Relaxed structures from a DFT study of Co at the Σ9 (111)/(-1-15)[1-10] asymmetric tilt grain boundary in fcc Cu

They can include metastable forms and reference structures, such as a clean host or a free molecule. Learned potentials proposed many of the starting structures, and made any amorphous part.

A slab (CoCu215, net moment 1.8 μB), relaxed in r2SCAN with the first 36 atoms held:
216
Lattice="7.5851 0 0 0 13.1378 0 0 0 36.36" pbc="T T F"
Cu 0.634 2.524 16.839
Cu 3.162 2.524 16.839
Cu 5.69 2.524 16.839
Cu 1.898 9.424 17.022
Cu 4.426 9.424 17.022
Cu 6.955 9.424 17.022
Cu 0.634 4.901 17.358
Cu 3.162 4.901 17.358
Cu 5.69 4.901 17.358
Cu 0.634 11.555 17.568
Cu 3.162 11.555 17.568
Cu 5.69 11.555 17.568
Cu 1.898 0.599 17.704
Cu 4.426 0.599 17.704
Cu 6.955 0.599 17.704
Cu 0.634 7.413 17.713
Cu 3.162 7.413 17.713
Cu 5.69 7.413 17.713
Cu 1.898 3.541 19.184
Cu 4.426 3.541 19.184
Cu 6.955 3.541 19.184
Cu 0.634 10.026 19.457
Cu 3.162 10.026 19.457
Cu 5.69 10.026 19.457
Cu 0.634 1.389 19.61
Cu 3.162 1.389 19.61
Cu 5.69 1.389 19.61
Cu 0.634 5.734 19.612
Cu 3.162 5.734 19.612
Cu 5.69 5.734 19.612
Cu 1.898 12.249 19.642
Cu 4.426 12.249 19.642
Cu 6.955 12.249 19.642
Cu 1.898 7.91 19.709
Cu 4.426 7.91 19.709
Cu 6.955 7.91 19.709
Cu 0.65 5.726 6.533
Cu 3.179 5.728 6.535
Cu 5.706 5.729 6.534
Cu 1.917 11.893 6.495
Cu 4.444 11.899 6.496
Cu 6.971 11.893 6.495
Cu 1.912 7.931 6.806
Cu 4.441 7.933 6.805
Cu 6.969 7.931 6.805
Cu 4.446 1.249 7.044
Cu 1.916 1.252 7.041
Cu 6.976 1.252 7.041
Cu 1.91 3.77 7.611
Cu 4.442 3.773 7.612
Cu 6.973 3.77 7.611
Cu 0.652 10.05 7.574
Cu 3.181 10.052 7.574
Cu 5.709 10.051 7.574
Cu 0.65 12.697 8.393
Cu 3.178 12.704 8.393
Cu 5.709 12.704 8.393
Cu 1.914 6.165 8.544
Cu 4.443 6.163 8.545
Cu 6.971 6.166 8.544
Co 0.649 2.047 9.014
Cu 3.181 2.05 9.011
Cu 5.705 2.05 9.013
Cu 1.917 8.555 9.154
Cu 4.446 8.555 9.153
Cu 6.974 8.555 9.154
Cu 1.914 10.962 9.689
Cu 4.441 10.964 9.688
Cu 6.968 10.962 9.689
Cu 0.648 4.421 9.777
Cu 3.174 4.417 9.774
Cu 5.706 4.416 9.774
Cu 1.912 0.306 10.426
Cu 4.439 0.303 10.429
Cu 6.966 0.305 10.426
Cu 0.649 6.888 10.574
Cu 3.178 6.885 10.573
Cu 5.705 6.885 10.573
Cu 1.911 2.716 11.116
Cu 4.437 2.714 11.117
Cu 6.965 2.715 11.116
Cu 0.647 9.298 11.184
Cu 3.176 9.296 11.183
Cu 5.703 9.297 11.184
Cu 4.436 5.147 11.832
Cu 6.963 5.149 11.835
Cu 1.908 5.15 11.835
Cu 0.642 11.707 11.753
Cu 3.17 11.705 11.753
Cu 5.699 11.705 11.754
Cu 0.641 1.032 12.505
Cu 3.17 1.031 12.51
Cu 5.697 1.031 12.509
Cu 1.909 7.621 12.656
Cu 4.436 7.62 12.657
Cu 6.964 7.621 12.656
Cu 0.64 3.452 13.186
Cu 3.169 3.452 13.186
Cu 5.697 3.452 13.186
Cu 1.903 10.011 13.233
Cu 4.432 10.011 13.233
Cu 6.96 10.012 13.233
Cu 1.9 12.433 13.775
Cu 4.429 12.433 13.775
Cu 6.958 12.433 13.775
Cu 0.639 5.857 13.872
Cu 3.168 5.856 13.872
Cu 5.696 5.855 13.873
Cu 1.903 1.811 14.594
Cu 4.431 1.812 14.596
Cu 6.96 1.811 14.594
Cu 0.64 8.384 14.808
Cu 3.168 8.385 14.807
Cu 5.697 8.385 14.807
Cu 1.9 4.141 15.294
Cu 4.429 4.142 15.295
Cu 6.958 4.141 15.294
Cu 0.632 10.785 15.259
Cu 3.16 10.785 15.258
Cu 5.688 10.785 15.258
Cu 0.637 0.059 15.726
Cu 3.166 0.058 15.726
Cu 5.694 0.058 15.727
Cu 1.901 6.534 15.862
Cu 4.429 6.535 15.861
Cu 6.957 6.534 15.862
Cu 0.639 2.891 21.511
Cu 3.168 2.891 21.511
Cu 5.696 2.891 21.511
Cu 1.903 0.657 21.645
Cu 4.431 0.657 21.645
Cu 6.96 0.657 21.645
Cu 1.903 5.021 21.62
Cu 4.431 5.021 21.62
Cu 6.96 5.021 21.62
Cu 1.904 9.425 21.643
Cu 4.433 9.425 21.642
Cu 6.961 9.425 21.642
Cu 0.639 7.205 21.716
Cu 3.167 7.205 21.716
Cu 5.695 7.205 21.716
Cu 0.639 11.578 21.663
Cu 3.168 11.578 21.663
Cu 5.696 11.578 21.662
Cu 1.912 2.143 23.638
Cu 4.441 2.143 23.637
Cu 6.969 2.143 23.637
Cu 0.646 4.309 23.671
Cu 3.175 4.309 23.671
Cu 5.703 4.309 23.671
Cu 1.91 6.487 23.738
Cu 4.438 6.487 23.738
Cu 6.966 6.487 23.738
Cu 0.647 8.692 23.722
Cu 3.176 8.692 23.722
Cu 5.704 8.692 23.722
Cu 1.911 10.877 23.722
Cu 4.439 10.877 23.722
Cu 6.967 10.877 23.722
Cu 0.647 13.072 23.698
Cu 3.175 13.072 23.698
Cu 5.704 13.072 23.698
Cu 0.646 1.405 25.727
Cu 3.175 1.405 25.727
Cu 5.703 1.405 25.727
Cu 1.91 3.586 25.738
Cu 4.439 3.586 25.738
Cu 6.967 3.586 25.738
Cu 0.646 5.765 25.782
Cu 3.174 5.765 25.782
Cu 5.703 5.765 25.782
Cu 1.911 7.96 25.786
Cu 4.439 7.96 25.786
Cu 6.967 7.96 25.786
Cu 0.646 10.152 25.783
Cu 3.174 10.152 25.783
Cu 5.702 10.152 25.783
Cu 1.91 12.347 25.768
Cu 4.438 12.347 25.768
Cu 6.966 12.347 25.768
Cu 1.92 0.679 27.801
Cu 4.448 0.679 27.801
Cu 6.977 0.679 27.801
Cu 0.655 2.864 27.799
Cu 3.183 2.864 27.799
Cu 5.711 2.864 27.799
Cu 1.919 5.046 27.828
Cu 4.447 5.046 27.828
Cu 6.976 5.046 27.828
Cu 0.656 7.237 27.841
Cu 3.184 7.237 27.841
Cu 5.712 7.237 27.841
Cu 1.919 9.428 27.84
Cu 4.447 9.428 27.84
Cu 6.976 9.428 27.84
Cu 0.655 11.621 27.827
Cu 3.183 11.621 27.827
Cu 5.712 11.621 27.827
Cu 1.923 2.136 29.846
Cu 4.452 2.136 29.846
Cu 6.98 2.136 29.846
Cu 0.659 4.319 29.863
Cu 3.187 4.319 29.863
Cu 5.716 4.319 29.863
Cu 1.924 6.508 29.879
Cu 4.452 6.508 29.879
Cu 6.98 6.508 29.879
Cu 0.659 8.701 29.882
Cu 3.187 8.701 29.882
Cu 5.716 8.701 29.882
Cu 1.923 10.896 29.872
Cu 4.452 10.896 29.872
Cu 6.98 10.896 29.872
Cu 0.66 13.089 29.851
Cu 3.188 13.089 29.851
Cu 5.717 13.089 29.851

A slab (CoCu215, net moment 1.8 μB), relaxed in r2SCAN with the first 36 atoms held:
216
Lattice="7.5851 0 0 0 13.1378 0 0 0 36.36" pbc="T T F"
Cu 0.634 2.524 16.839
Cu 3.162 2.524 16.839
Cu 5.69 2.524 16.839
Cu 1.898 9.424 17.022
Cu 4.426 9.424 17.022
Cu 6.955 9.424 17.022
Cu 0.634 4.901 17.358
Cu 3.162 4.901 17.358
Cu 5.69 4.901 17.358
Cu 0.634 11.555 17.568
Cu 3.162 11.555 17.568
Cu 5.69 11.555 17.568
Cu 1.898 0.599 17.704
Cu 4.426 0.599 17.704
Cu 6.955 0.599 17.704
Cu 0.634 7.413 17.713
Cu 3.162 7.413 17.713
Cu 5.69 7.413 17.713
Cu 1.898 3.541 19.184
Cu 4.426 3.541 19.184
Cu 6.955 3.541 19.184
Cu 0.634 10.026 19.457
Cu 3.162 10.026 19.457
Cu 5.69 10.026 19.457
Cu 0.634 1.389 19.61
Cu 3.162 1.389 19.61
Cu 5.69 1.389 19.61
Cu 0.634 5.734 19.612
Cu 3.162 5.734 19.612
Cu 5.69 5.734 19.612
Cu 1.898 12.249 19.642
Cu 4.426 12.249 19.642
Cu 6.955 12.249 19.642
Cu 1.898 7.91 19.709
Cu 4.426 7.91 19.709
Cu 6.955 7.91 19.709
Cu 0.644 5.727 6.514
Cu 3.183 5.727 6.514
Cu 5.707 5.723 6.53
Cu 1.915 11.894 6.5
Cu 4.442 11.897 6.5
Cu 6.972 11.896 6.5
Cu 1.91 7.944 6.797
Cu 4.44 7.929 6.804
Cu 6.966 7.928 6.805
Cu 1.917 1.247 7.047
Cu 4.445 1.251 7.047
Cu 6.973 1.251 7.046
Cu 1.913 3.769 7.608
Cu 4.441 3.769 7.614
Cu 6.97 3.768 7.613
Cu 5.707 10.048 7.572
Cu 0.65 10.053 7.576
Cu 3.179 10.052 7.576
Cu 0.649 12.703 8.397
Cu 3.179 12.703 8.398
Cu 5.707 12.702 8.397
Co 1.913 6.165 8.51
Cu 4.447 6.157 8.543
Cu 6.967 6.157 8.544
Cu 0.649 2.048 9.013
Cu 3.178 2.049 9.013
Cu 5.706 2.048 9.014
Cu 1.915 8.557 9.156
Cu 4.442 8.552 9.151
Cu 6.974 8.552 9.151
Cu 1.911 10.966 9.691
Cu 4.441 10.962 9.688
Cu 6.968 10.962 9.687
Cu 0.65 4.418 9.773
Cu 3.172 4.419 9.773
Cu 5.704 4.413 9.78
Cu 1.911 0.307 10.431
Cu 4.44 0.305 10.43
Cu 6.968 0.306 10.43
Cu 0.648 6.885 10.568
Cu 3.176 6.886 10.568
Cu 5.704 6.886 10.575
Cu 1.909 2.712 11.118
Cu 4.436 2.712 11.117
Cu 6.966 2.712 11.117
Cu 0.644 9.298 11.184
Cu 3.175 9.298 11.184
Cu 5.702 9.296 11.181
Cu 1.906 5.15 11.831
Cu 4.434 5.147 11.834
Cu 6.964 5.147 11.833
Cu 0.64 11.706 11.753
Cu 3.17 11.706 11.753
Cu 5.698 11.706 11.754
Cu 0.641 1.031 12.511
Cu 3.17 1.03 12.511
Cu 5.698 1.031 12.511
Cu 1.907 7.62 12.653
Cu 4.435 7.62 12.655
Cu 6.964 7.62 12.655
Cu 0.64 3.452 13.186
Cu 3.168 3.452 13.186
Cu 5.697 3.451 13.186
Cu 1.903 10.01 13.233
Cu 4.432 10.01 13.232
Cu 6.959 10.01 13.233
Cu 1.901 12.431 13.775
Cu 4.429 12.431 13.775
Cu 6.958 12.431 13.775
Cu 0.639 5.856 13.872
Cu 3.167 5.856 13.872
Cu 5.696 5.856 13.871
Cu 1.903 1.811 14.595
Cu 4.431 1.811 14.596
Cu 6.96 1.811 14.596
Cu 0.639 8.384 14.806
Cu 3.167 8.384 14.806
Cu 5.696 8.384 14.807
Cu 1.901 4.142 15.294
Cu 4.429 4.141 15.295
Cu 6.957 4.141 15.295
Cu 0.631 10.784 15.258
Cu 3.16 10.784 15.258
Cu 5.688 10.784 15.259
Cu 0.638 0.058 15.726
Cu 3.165 0.058 15.726
Cu 5.694 0.058 15.726
Cu 1.9 6.534 15.862
Cu 4.429 6.534 15.861
Cu 6.957 6.534 15.862
Cu 0.639 2.891 21.511
Cu 3.167 2.891 21.511
Cu 5.696 2.891 21.511
Cu 1.903 0.657 21.645
Cu 4.431 0.657 21.645
Cu 6.96 0.657 21.645
Cu 1.903 5.021 21.62
Cu 4.431 5.02 21.62
Cu 6.959 5.021 21.62
Cu 1.904 9.425 21.643
Cu 4.432 9.425 21.643
Cu 6.961 9.425 21.642
Cu 0.639 7.205 21.716
Cu 3.167 7.205 21.716
Cu 5.695 7.205 21.715
Cu 0.639 11.578 21.663
Cu 3.167 11.578 21.663
Cu 5.696 11.578 21.662
Cu 1.911 2.143 23.638
Cu 4.44 2.142 23.637
Cu 6.968 2.142 23.637
Cu 0.646 4.309 23.671
Cu 3.174 4.309 23.671
Cu 5.703 4.309 23.67
Cu 1.909 6.487 23.738
Cu 4.438 6.487 23.738
Cu 6.966 6.487 23.738
Cu 0.647 8.692 23.722
Cu 3.175 8.692 23.723
Cu 5.703 8.692 23.722
Cu 1.91 10.877 23.722
Cu 4.439 10.877 23.722
Cu 6.967 10.877 23.722
Cu 0.646 13.072 23.698
Cu 3.175 13.072 23.698
Cu 5.703 13.072 23.698
Cu 0.645 1.404 25.727
Cu 3.174 1.404 25.727
Cu 5.702 1.404 25.727
Cu 1.909 3.586 25.738
Cu 4.438 3.586 25.738
Cu 6.966 3.586 25.738
Cu 0.645 5.765 25.782
Cu 3.174 5.765 25.782
Cu 5.702 5.765 25.781
Cu 1.91 7.959 25.786
Cu 4.438 7.959 25.786
Cu 6.966 7.959 25.786
Cu 0.645 10.152 25.783
Cu 3.173 10.152 25.783
Cu 5.702 10.152 25.783
Cu 1.909 12.346 25.768
Cu 4.437 12.346 25.768
Cu 6.966 12.346 25.768
Cu 1.919 0.679 27.801
Cu 4.447 0.679 27.801
Cu 6.976 0.679 27.801
Cu 0.653 2.863 27.799
Cu 3.182 2.863 27.799
Cu 5.71 2.863 27.799
Cu 1.918 5.046 27.828
Cu 4.446 5.045 27.828
Cu 6.975 5.045 27.828
Cu 0.655 7.236 27.841
Cu 3.183 7.236 27.841
Cu 5.711 7.236 27.841
Cu 1.918 9.428 27.84
Cu 4.446 9.428 27.84
Cu 6.975 9.428 27.84
Cu 0.654 11.621 27.827
Cu 3.183 11.621 27.827
Cu 5.711 11.621 27.827
Cu 1.922 2.136 29.845
Cu 4.451 2.136 29.846
Cu 6.979 2.136 29.845
Cu 0.658 4.318 29.863
Cu 3.186 4.318 29.863
Cu 5.714 4.318 29.863
Cu 1.923 6.508 29.879
Cu 4.451 6.508 29.879
Cu 6.979 6.508 29.879
Cu 0.658 8.701 29.882
Cu 3.186 8.701 29.882
Cu 5.715 8.701 29.882
Cu 1.922 10.896 29.872
Cu 4.451 10.896 29.872
Cu 6.979 10.896 29.872
Cu 0.659 13.089 29.851
Cu 3.187 13.089 29.851
Cu 5.715 13.089 29.851

A slab (CoCu215, net moment 1.9 μB), relaxed in r2SCAN with the first 36 atoms held:
216
Lattice="7.5851 0 0 0 13.1378 0 0 0 36.36" pbc="T T F"
Cu 0.634 2.524 16.839
Cu 3.162 2.524 16.839
Cu 5.69 2.524 16.839
Cu 1.898 9.424 17.022
Cu 4.426 9.424 17.022
Cu 6.955 9.424 17.022
Cu 0.634 4.901 17.358
Cu 3.162 4.901 17.358
Cu 5.69 4.901 17.358
Cu 0.634 11.555 17.568
Cu 3.162 11.555 17.568
Cu 5.69 11.555 17.568
Cu 1.898 0.599 17.704
Cu 4.426 0.599 17.704
Cu 6.955 0.599 17.704
Cu 0.634 7.413 17.713
Cu 3.162 7.413 17.713
Cu 5.69 7.413 17.713
Cu 1.898 3.541 19.184
Cu 4.426 3.541 19.184
Cu 6.955 3.541 19.184
Cu 0.634 10.026 19.457
Cu 3.162 10.026 19.457
Cu 5.69 10.026 19.457
Cu 0.634 1.389 19.61
Cu 3.162 1.389 19.61
Cu 5.69 1.389 19.61
Cu 0.634 5.734 19.612
Cu 3.162 5.734 19.612
Cu 5.69 5.734 19.612
Cu 1.898 12.249 19.642
Cu 4.426 12.249 19.642
Cu 6.955 12.249 19.642
Cu 1.898 7.91 19.709
Cu 4.426 7.91 19.709
Cu 6.955 7.91 19.709
Cu 0.649 5.726 6.536
Cu 3.177 5.727 6.536
Cu 5.705 5.727 6.536
Cu 1.915 11.897 6.5
Cu 4.443 11.897 6.501
Cu 6.971 11.897 6.5
Cu 1.91 7.93 6.805
Cu 4.439 7.93 6.805
Cu 6.967 7.93 6.805
Cu 1.916 1.252 7.047
Cu 4.445 1.251 7.047
Cu 6.973 1.252 7.047
Cu 1.911 3.769 7.612
Cu 4.44 3.769 7.612
Cu 6.968 3.769 7.612
Cu 0.651 10.049 7.573
Cu 3.179 10.049 7.573
Cu 5.708 10.049 7.573
Cu 0.65 12.704 8.397
Cu 3.178 12.704 8.397
Cu 5.707 12.703 8.397
Cu 1.913 6.163 8.545
Cu 4.442 6.163 8.545
Cu 6.97 6.163 8.545
Cu 0.649 2.05 9.014
Cu 3.177 2.05 9.014
Cu 5.705 2.05 9.014
Cu 1.916 8.554 9.153
Cu 4.444 8.555 9.153
Cu 6.973 8.555 9.153
Cu 1.911 10.963 9.688
Cu 4.44 10.963 9.688
Cu 6.968 10.963 9.688
Cu 0.646 4.417 9.776
Cu 3.175 4.417 9.776
Cu 5.703 4.417 9.776
Cu 1.911 0.306 10.43
Cu 4.439 0.306 10.43
Cu 6.968 0.306 10.43
Cu 0.648 6.885 10.574
Cu 3.176 6.886 10.574
Cu 5.704 6.885 10.574
Cu 1.908 2.713 11.117
Cu 4.436 2.713 11.117
Cu 6.965 2.713 11.117
Cu 0.645 9.297 11.183
Cu 3.174 9.297 11.183
Cu 5.702 9.297 11.183
Cu 1.906 5.147 11.834
Cu 4.434 5.147 11.834
Cu 6.963 5.147 11.834
Cu 0.641 11.705 11.753
Cu 3.169 11.706 11.753
Cu 5.697 11.706 11.753
Cu 0.641 1.031 12.511
Cu 3.169 1.031 12.511
Cu 5.697 1.031 12.511
Cu 1.907 7.62 12.656
Cu 4.435 7.621 12.656
Cu 6.963 7.621 12.656
Cu 0.639 3.452 13.186
Cu 3.168 3.452 13.186
Cu 5.696 3.452 13.186
Cu 1.902 10.011 13.233
Cu 4.431 10.011 13.233
Cu 6.959 10.011 13.233
Cu 1.9 12.432 13.775
Cu 4.429 12.432 13.775
Cu 6.957 12.432 13.775
Cu 0.638 5.856 13.872
Cu 3.167 5.856 13.872
Cu 5.695 5.856 13.872
Cu 1.903 1.811 14.595
Cu 4.431 1.811 14.595
Cu 6.959 1.811 14.596
Cu 0.639 8.384 14.807
Cu 3.167 8.384 14.807
Cu 5.696 8.384 14.807
Cu 1.901 4.141 15.294
Cu 4.429 4.141 15.294
Cu 6.957 4.141 15.294
Cu 0.631 10.785 15.259
Cu 3.159 10.785 15.258
Cu 5.688 10.785 15.258
Cu 0.637 0.058 15.726
Cu 3.165 0.058 15.726
Cu 5.694 0.058 15.727
Cu 1.9 6.534 15.861
Cu 4.428 6.534 15.862
Cu 6.957 6.534 15.862
Cu 0.638 2.89 21.511
Cu 3.166 2.89 21.512
Cu 5.695 2.89 21.511
Cu 1.902 0.657 21.645
Cu 4.431 0.657 21.645
Cu 6.959 0.657 21.645
Cu 1.902 5.019 21.619
Cu 4.431 5.02 21.62
Cu 6.959 5.02 21.62
Cu 1.903 9.424 21.643
Cu 4.432 9.424 21.643
Cu 6.96 9.424 21.642
Cu 0.638 7.204 21.716
Cu 3.166 7.204 21.715
Cu 5.695 7.204 21.716
Cu 0.639 11.577 21.662
Cu 3.167 11.577 21.662
Cu 5.695 11.578 21.661
Cu 1.91 2.142 23.637
Cu 4.439 2.142 23.637
Cu 6.967 2.142 23.637
Cu 0.644 4.308 23.67
Cu 3.174 4.308 23.67
Cu 5.702 4.308 23.67
Cu 1.908 6.485 23.737
Cu 4.436 6.487 23.739
Cu 6.965 6.487 23.739
Cu 0.645 8.691 23.721
Cu 3.174 8.691 23.722
Cu 5.703 8.691 23.724
Cu 1.909 10.877 23.721
Cu 4.438 10.876 23.721
Cu 6.966 10.876 23.721
Cu 0.646 13.071 23.698
Cu 3.173 13.07 23.698
Cu 5.702 13.071 23.697
Cu 0.644 1.403 25.726
Cu 3.172 1.403 25.726
Cu 5.7 1.404 25.726
Cu 1.908 3.584 25.737
Cu 4.437 3.585 25.738
Cu 6.965 3.585 25.738
Cu 0.644 5.762 25.781
Cu 3.173 5.763 25.78
Cu 5.701 5.764 25.781
Cu 1.908 7.958 25.786
Cu 4.436 7.959 25.788
Cu 6.967 7.959 25.788
Cu 0.644 10.15 25.783
Cu 3.171 10.15 25.783
Cu 5.7 10.151 25.782
Cu 1.908 12.344 25.769
Cu 4.436 12.346 25.766
Cu 6.964 12.346 25.766
Cu 1.917 0.679 27.801
Cu 4.445 0.679 27.8
Cu 6.974 0.679 27.8
Cu 0.651 2.861 27.799
Cu 3.18 2.861 27.798
Cu 5.709 2.862 27.799
Cu 1.916 5.041 27.826
Cu 4.445 5.043 27.828
Cu 6.973 5.043 27.828
Cu 0.651 7.232 27.842
Cu 3.183 7.232 27.842
Cu 5.71 7.233 27.841
Cu 4.447 9.426 27.841
Cu 6.971 9.427 27.841
Cu 0.651 11.622 27.828
Cu 3.181 11.622 27.827
Cu 5.709 11.622 27.823
Co 1.916 9.425 27.856
Cu 1.921 2.135 29.847
Cu 4.449 2.135 29.846
Cu 6.977 2.135 29.846
Cu 5.713 13.087 29.85
Cu 0.656 4.316 29.863
Cu 3.184 4.317 29.863
Cu 5.713 4.316 29.864
Cu 1.92 6.504 29.876
Cu 4.451 6.504 29.882
Cu 6.975 6.504 29.882
Cu 0.652 8.698 29.888
Cu 3.188 8.697 29.888
Cu 5.713 8.697 29.886
Cu 1.92 10.899 29.877
Cu 4.45 10.896 29.868
Cu 6.975 10.895 29.869
Cu 0.656 13.09 29.853
Cu 3.186 13.091 29.853

A slab (CoCu215, net moment 1.8 μB), relaxed in r2SCAN with the first 36 atoms held:
216
Lattice="7.5851 0 0 0 13.1378 0 0 0 36.36" pbc="T T F"
Cu 0.634 2.524 16.839
Cu 3.162 2.524 16.839
Cu 5.69 2.524 16.839
Cu 1.898 9.424 17.022
Cu 4.426 9.424 17.022
Cu 6.955 9.424 17.022
Cu 0.634 4.901 17.358
Cu 3.162 4.901 17.358
Cu 5.69 4.901 17.358
Cu 0.634 11.555 17.568
Cu 3.162 11.555 17.568
Cu 5.69 11.555 17.568
Cu 1.898 0.599 17.704
Cu 4.426 0.599 17.704
Cu 6.955 0.599 17.704
Cu 0.634 7.413 17.713
Cu 3.162 7.413 17.713
Cu 5.69 7.413 17.713
Cu 1.898 3.541 19.184
Cu 4.426 3.541 19.184
Cu 6.955 3.541 19.184
Cu 0.634 10.026 19.457
Cu 3.162 10.026 19.457
Cu 5.69 10.026 19.457
Cu 0.634 1.389 19.61
Cu 3.162 1.389 19.61
Cu 5.69 1.389 19.61
Cu 0.634 5.734 19.612
Cu 3.162 5.734 19.612
Cu 5.69 5.734 19.612
Cu 1.898 12.249 19.642
Cu 4.426 12.249 19.642
Cu 6.955 12.249 19.642
Cu 1.898 7.91 19.709
Cu 4.426 7.91 19.709
Cu 6.955 7.91 19.709
Cu 0.647 5.721 6.533
Cu 3.177 5.72 6.533
Cu 5.705 5.728 6.534
Cu 1.915 11.897 6.496
Cu 4.445 11.904 6.493
Cu 6.97 11.904 6.493
Cu 1.91 7.92 6.793
Cu 4.438 7.931 6.808
Cu 6.966 7.931 6.809
Cu 1.916 1.249 7.044
Cu 4.445 1.254 7.046
Cu 6.972 1.255 7.047
Cu 1.911 3.764 7.611
Cu 4.44 3.771 7.613
Cu 6.968 3.77 7.613
Cu 0.648 10.055 7.568
Cu 3.183 10.055 7.568
Cu 5.708 10.056 7.571
Cu 0.649 12.705 8.394
Cu 3.179 12.705 8.394
Cu 5.707 12.701 8.396
Cu 1.912 6.153 8.544
Cu 4.439 6.165 8.543
Cu 6.972 6.165 8.543
Cu 0.649 2.049 9.013
Cu 3.177 2.049 9.014
Cu 5.705 2.049 9.014
Co 1.915 8.56 9.128
Cu 4.449 8.559 9.156
Cu 6.968 8.559 9.157
Cu 1.912 10.967 9.685
Cu 4.438 10.963 9.69
Cu 6.971 10.963 9.69
Cu 0.645 4.414 9.777
Cu 3.176 4.414 9.777
Cu 5.703 4.419 9.775
Cu 1.911 0.307 10.428
Cu 4.439 0.305 10.429
Cu 6.968 0.305 10.429
Cu 0.645 6.886 10.57
Cu 3.177 6.887 10.57
Cu 5.704 6.883 10.573
Cu 1.908 2.713 11.118
Cu 4.438 2.712 11.116
Cu 6.964 2.712 11.116
Cu 0.649 9.296 11.182
Cu 3.171 9.297 11.182
Cu 5.702 9.298 11.187
Cu 1.906 5.149 11.832
Cu 4.434 5.147 11.834
Cu 6.963 5.147 11.834
Cu 0.642 11.706 11.754
Cu 3.17 11.706 11.754
Cu 5.698 11.707 11.754
Cu 0.641 1.03 12.509
Cu 3.17 1.03 12.509
Cu 5.698 1.031 12.511
Cu 1.906 7.619 12.652
Cu 4.435 7.621 12.657
Cu 6.962 7.621 12.656
Cu 0.64 3.452 13.185
Cu 3.168 3.452 13.185
Cu 5.696 3.451 13.186
Cu 1.903 10.01 13.236
Cu 4.431 10.011 13.234
Cu 6.96 10.011 13.234
Cu 1.901 12.432 13.775
Cu 4.429 12.432 13.775
Cu 6.958 12.431 13.775
Cu 0.638 5.855 13.872
Cu 3.166 5.856 13.872
Cu 5.695 5.856 13.872
Cu 1.903 1.811 14.595
Cu 4.431 1.811 14.595
Cu 6.96 1.811 14.595
Cu 0.639 8.383 14.806
Cu 3.167 8.383 14.806
Cu 5.696 8.385 14.81
Cu 1.901 4.141 15.294
Cu 4.429 4.141 15.294
Cu 6.957 4.141 15.294
Cu 0.631 10.784 15.259
Cu 3.159 10.784 15.259
Cu 5.688 10.785 15.26
Cu 0.637 0.058 15.727
Cu 3.165 0.058 15.727
Cu 5.694 0.059 15.726
Cu 1.9 6.534 15.861
Cu 4.428 6.534 15.862
Cu 6.957 6.534 15.862
Cu 0.639 2.891 21.511
Cu 3.167 2.891 21.511
Cu 5.696 2.891 21.511
Cu 1.903 0.657 21.645
Cu 4.431 0.657 21.645
Cu 6.96 0.657 21.645
Cu 1.903 5.02 21.62
Cu 4.431 5.021 21.62
Cu 6.959 5.021 21.62
Cu 1.904 9.425 21.643
Cu 4.432 9.425 21.642
Cu 6.96 9.425 21.642
Cu 0.638 7.205 21.716
Cu 3.167 7.205 21.716
Cu 5.695 7.205 21.716
Cu 0.639 11.578 21.663
Cu 3.167 11.578 21.663
Cu 5.696 11.578 21.662
Cu 1.911 2.142 23.637
Cu 4.44 2.143 23.637
Cu 6.968 2.143 23.637
Cu 0.646 4.309 23.671
Cu 3.174 4.309 23.671
Cu 5.702 4.309 23.671
Cu 1.909 6.487 23.738
Cu 4.438 6.487 23.738
Cu 6.966 6.487 23.738
Cu 0.646 8.692 23.722
Cu 3.175 8.692 23.722
Cu 5.703 8.692 23.722
Cu 1.91 10.877 23.722
Cu 4.438 10.877 23.722
Cu 6.967 10.877 23.722
Cu 0.646 13.072 23.698
Cu 3.174 13.072 23.698
Cu 5.703 13.071 23.698
Cu 0.645 1.404 25.727
Cu 3.174 1.404 25.727
Cu 5.702 1.404 25.727
Cu 1.909 3.586 25.738
Cu 4.437 3.586 25.738
Cu 6.966 3.586 25.738
Cu 0.645 5.765 25.782
Cu 3.173 5.765 25.782
Cu 5.702 5.765 25.781
Cu 1.909 7.959 25.786
Cu 4.438 7.959 25.786
Cu 6.966 7.959 25.786
Cu 0.644 10.152 25.783
Cu 3.173 10.152 25.783
Cu 5.701 10.152 25.783
Cu 1.909 12.346 25.768
Cu 4.437 12.346 25.768
Cu 6.966 12.346 25.768
Cu 1.919 0.679 27.801
Cu 4.447 0.679 27.8
Cu 6.975 0.679 27.801
Cu 0.653 2.863 27.799
Cu 3.182 2.863 27.799
Cu 5.71 2.863 27.799
Cu 1.918 5.045 27.828
Cu 4.446 5.045 27.828
Cu 6.974 5.045 27.828
Cu 0.654 7.236 27.841
Cu 3.183 7.236 27.841
Cu 5.711 7.236 27.841
Cu 1.918 9.428 27.84
Cu 4.446 9.428 27.84
Cu 6.974 9.428 27.84
Cu 0.654 11.621 27.827
Cu 3.182 11.621 27.827
Cu 5.711 11.621 27.827
Cu 1.922 2.136 29.845
Cu 4.451 2.136 29.845
Cu 6.979 2.136 29.845
Cu 0.657 4.318 29.863
Cu 3.186 4.318 29.863
Cu 5.714 4.318 29.863
Cu 1.922 6.508 29.879
Cu 4.451 6.508 29.879
Cu 6.979 6.508 29.879
Cu 0.658 8.701 29.882
Cu 3.186 8.701 29.882
Cu 5.715 8.701 29.882
Cu 1.922 10.896 29.872
Cu 4.45 10.896 29.872
Cu 6.979 10.896 29.872
Cu 0.659 13.089 29.851
Cu 3.187 13.089 29.851
Cu 5.715 13.089 29.851
